Relaxed structures: P21/m HfS3(001) on P42/nmc ZrO2(100)

1 cell of HfS3(001) on 1 of ZrO2(100), with [010] along [010]; the film is strained by +2.1% and +0.1% in the plane and −0.2% along its normal. The learned potential PET-MAD placed the film on the substrate, for up to three pairs of terminations. DFT then relaxed up to 6 Å on each side of the interface, with the rest of the substrate held and the rest of the film rigid, and the same atoms of each slab alone.

The interface (6 Hf, 22 O, 18 S and 11 Zr atoms), relaxed in r2SCAN+rVV10:
57
Lattice="3.5958 0 0 0 5.2012 0 0 0 57.6" pbc="T T F"
O 1.797 0.977 6.624
O 1.797 3.428 6.679
Zr 0 2.107 6.964
Zr 1.799 4.759 8.229
O 0.001 0.749 8.483
O 3.594 3.389 8.517
O 1.795 4.185 10.293
O 1.799 1.598 10.448
Zr 0.003 2.546 10.451
Zr 1.798 0 12.135
O 0 1.041 12.135
O 0 3.642 12.135
O 1.798 1.559 13.933
Zr 0 2.601 13.933
O 1.798 4.16 13.933
Zr 1.798 0 15.731
O 0 1.041 15.731
O 0 3.642 15.731
O 1.798 1.559 17.529
Zr 0 2.601 17.529
O 1.798 4.16 17.529
Zr 1.798 0 19.327
O 0 1.041 19.327
O 0 3.642 19.327
O 1.798 1.591 21.031
Zr 0 2.55 21.028
O 1.798 4.183 21.16
O 0 3.458 22.935
O 0 0.818 22.953
Zr 1.798 4.833 23.194
Zr 0 2.182 24.495
O 1.798 1.05 24.805
O 1.798 3.523 24.759
S 0.004 2.682 27.377
S 0.004 4.757 27.398
Hf 1.802 3.727 28.932
S 1.802 1.119 29.809
S 0.004 3.716 30.78
Hf 0.004 1.116 31.657
S 1.807 0.077 33.21
S 1.797 2.157 33.207
S 0.001 0.758 36.283
S 0.007 3.88 36.271
Hf 1.802 4.916 37.829
S 1.802 2.317 38.707
S 0.004 4.92 39.678
Hf 0.004 2.319 40.557
S 1.807 1.28 42.109
S 1.797 3.36 42.107
S 0.001 1.961 45.182
S 0.007 5.083 45.17
Hf 1.802 0.918 46.728
S 1.801 3.519 47.599
S 0.003 0.92 48.569
Hf 0.003 3.522 49.442
S 1.805 2.484 50.998
S 1.796 4.562 50.99

The strained slab of P21/m HfS3(001) alone (6 Hf and 18 S atoms), relaxed in r2SCAN+rVV10:
24
Lattice="3.5958 0 0 0 5.2012 0 0 0 38.4" pbc="T T F"
S 0.009 2.668 7.393
S 0 4.747 7.405
Hf 1.804 3.705 8.951
S 1.805 1.103 9.827
S 0.008 3.7 10.795
Hf 0.008 1.099 11.667
S 1.811 0.06 13.219
S 1.801 2.141 13.217
S 0.005 0.742 16.292
S 0.012 3.864 16.28
Hf 1.806 4.9 17.838
S 1.807 2.3 18.717
S 0.009 4.903 19.687
Hf 0.008 2.302 20.566
S 1.811 1.263 22.119
S 1.801 3.344 22.116
S 0.005 1.945 25.192
S 0.012 5.066 25.18
Hf 1.806 0.901 26.738
S 1.805 3.503 27.608
S 0.007 0.904 28.578
Hf 0.007 3.506 29.451
S 1.81 2.467 31.007
S 1.801 4.546 30.999
